Relaxed surfaces of BaMn2Bi2 (I4/mmm)

Miller indices refer to the conventional cell with roughly a = 4.5 Å, c = 14.6 Å. A slab's termination, or an adsorbate's site, needn't be the most stable one. Unless it was free, the lattice is the bulk crystal's, which may come from another functional.

A (001) slab (4 Ba, 8 Bi and 8 Mn atoms), relaxed in r2SCAN+rVV10:
20
Lattice="6.3339 0 0 0 6.3339 0 0 0 30.4114" pbc="T T F"
Ba 0 0 8.592
Bi 3.167 0 9.814
Bi 0 3.167 9.814
Mn 1.616 1.616 11.547
Mn 4.717 1.617 11.547
Mn 1.617 4.717 11.547
Mn 4.717 4.717 11.547
Bi 0 0 13.22
Bi 3.167 3.167 13.325
Ba 3.167 0 15.206
Ba 0 3.167 15.206
Bi 0 0 17.086
Bi 3.167 3.167 17.191
Mn 1.55 1.55 18.865
Mn 4.783 1.55 18.864
Mn 1.55 4.783 18.864
Mn 4.784 4.784 18.865
Bi 3.167 0 20.597
Bi 0 3.167 20.597
Ba 3.167 3.167 21.819

A (001) slab (2 Ba, 4 Bi and 4 Mn atoms, net moment 0.4 μB), relaxed in r2SCAN+rVV10 with the first 5 atoms held:
10
Lattice="4.4788 0 0 0 4.4788 0 0 0 28.4809" pbc="T T F"
Mn 2.239 0 11.553
Mn 0 2.239 11.553
Bi 0 0 13.275
Ba 2.239 2.239 15.206
Bi 0 0 17.136
Ba 0 0 8.432
Bi 2.239 2.239 9.775
Mn 2.239 0 18.908
Mn 0 2.239 18.902
Bi 2.239 2.239 20.651

A (103) slab (4 Ba, 8 Bi and 8 Mn atoms), relaxed in r2SCAN+rVV10 with the first 10 atoms held:
20
Lattice="4.4788 0 0 -2.2394 9.925 0 0 0 27.3386" pbc="T T F"
Mn 0 9.582 11.197
Bi 0 6.799 11.679
Ba 2.239 3.862 12.021
Bi 0 0.925 12.363
Mn 2.239 8.066 12.845
Mn 0 6.551 14.494
Bi 0 3.767 14.976
Ba 2.239 0.83 15.318
Bi 2.239 7.818 15.659
Mn 2.239 5.035 16.142
Mn 2.239 2.521 8.292
Bi 0 9.701 8.32
Bi 0 3.979 8.898
Ba 2.239 6.986 8.931
Mn 0 1.114 9.495
Mn 0 3.577 17.844
Bi 0 0.712 18.441
Ba 0 7.63 18.408
Mn 2.239 2.17 19.044
Bi 2.239 4.915 19.018

A (105) slab (10 Ba, 20 Bi and 20 Mn atoms), relaxed in r2SCAN+rVV10 with the first 20 atoms held:
50
Lattice="8.9575 0 0 -2.2394 13.3695 0 0 0 28.037" pbc="T T F"
Mn 0 0.121 12.183
Mn 4.479 0.121 12.183
Bi 0 2.937 12.402
Bi 4.479 2.937 12.402
Ba 2.239 5.868 12.795
Ba 6.718 5.868 12.795
Bi 0 8.798 13.188
Bi 4.479 8.798 13.188
Mn 0 11.615 13.407
Mn 4.479 11.615 13.407
Mn 2.239 9.739 14.63
Mn 6.718 9.739 14.63
Bi 2.239 12.556 14.849
Bi 6.718 12.556 14.849
Ba 2.239 2.117 15.242
Ba 6.718 2.117 15.242
Bi 0 5.047 15.635
Bi 4.479 5.047 15.635
Mn 0 7.864 15.854
Mn 4.479 7.864 15.854
Bi 2.319 3.057 8.246
Bi 6.639 3.058 8.245
Ba 0 0.599 8.385
Mn 2.24 5.697 8.903
Mn 6.718 5.698 8.9
Mn 0 4.033 9.687
Mn 4.479 4.037 9.745
Bi 0 6.952 9.825
Bi 4.479 6.954 9.833
Ba 2.238 9.723 10.584
Ba 6.718 9.704 10.655
Bi 0.017 12.544 10.687
Bi 4.462 12.543 10.686
Mn 2.264 2.068 10.897
Mn 6.694 2.068 10.897
Mn 2.264 5.916 17.14
Mn 6.694 5.916 17.139
Bi 6.701 8.81 17.35
Bi 2.256 8.81 17.351
Ba 0 11.649 17.382
Ba 4.48 11.631 17.453
Bi 0.001 1.032 18.212
Bi 4.479 1.029 18.204
Mn 4.479 3.947 18.291
Mn 0.001 3.951 18.35
Mn 2.24 2.286 19.137
Mn 6.718 2.286 19.134
Ba 0 7.384 19.652
Bi 2.319 4.926 19.791
Bi 6.639 4.926 19.791

A (104) slab (8 Ba, 16 Bi and 16 Mn atoms), relaxed in r2SCAN+rVV10 with the first 15 atoms held:
40
Lattice="4.4788 0 0 0 23.118 0 0 0 27.1229" pbc="T T F"
Mn 0 0.573 12.146
Bi 0 3.397 12.065
Ba 2.239 6.353 12.146
Mn 0 12.132 12.146
Bi 0 9.308 12.227
Bi 2.239 13.221 13.481
Mn 2.239 10.397 13.561
Ba 0 16.176 13.561
Bi 2.239 19.132 13.642
Mn 2.239 21.956 13.561
Bi 0 23.045 14.896
Ba 2.239 2.882 14.977
Mn 0 8.662 14.977
Mn 0 20.221 14.977
Bi 0 5.838 15.057
Bi 2.239 3.124 7.876
Mn 2.239 5.828 8.219
Ba 0 0.612 8.366
Bi 0 7.103 9.057
Mn 0 4.239 9.287
Bi 0 12.746 9.325
Ba 2.239 10.008 9.603
Mn 0 15.455 9.671
Bi 2.239 16.811 10.44
Mn 2.239 2.374 10.676
Mn 2.239 13.888 10.687
Bi 2.239 22.537 10.733
Ba 0 19.639 11.02
Ba 0 12.496 16.177
Bi 2.239 9.75 16.339
Mn 2.239 6.909 16.462
Mn 2.239 18.486 16.46
Bi 2.239 15.584 16.588
Mn 0 16.924 17.416
Ba 2.239 22.454 17.654
Mn 0 5.097 17.842
Bi 0 19.653 17.777
Bi 0 2.128 17.984
Mn 2.239 3.521 18.787
Bi 2.239 6.238 19.177
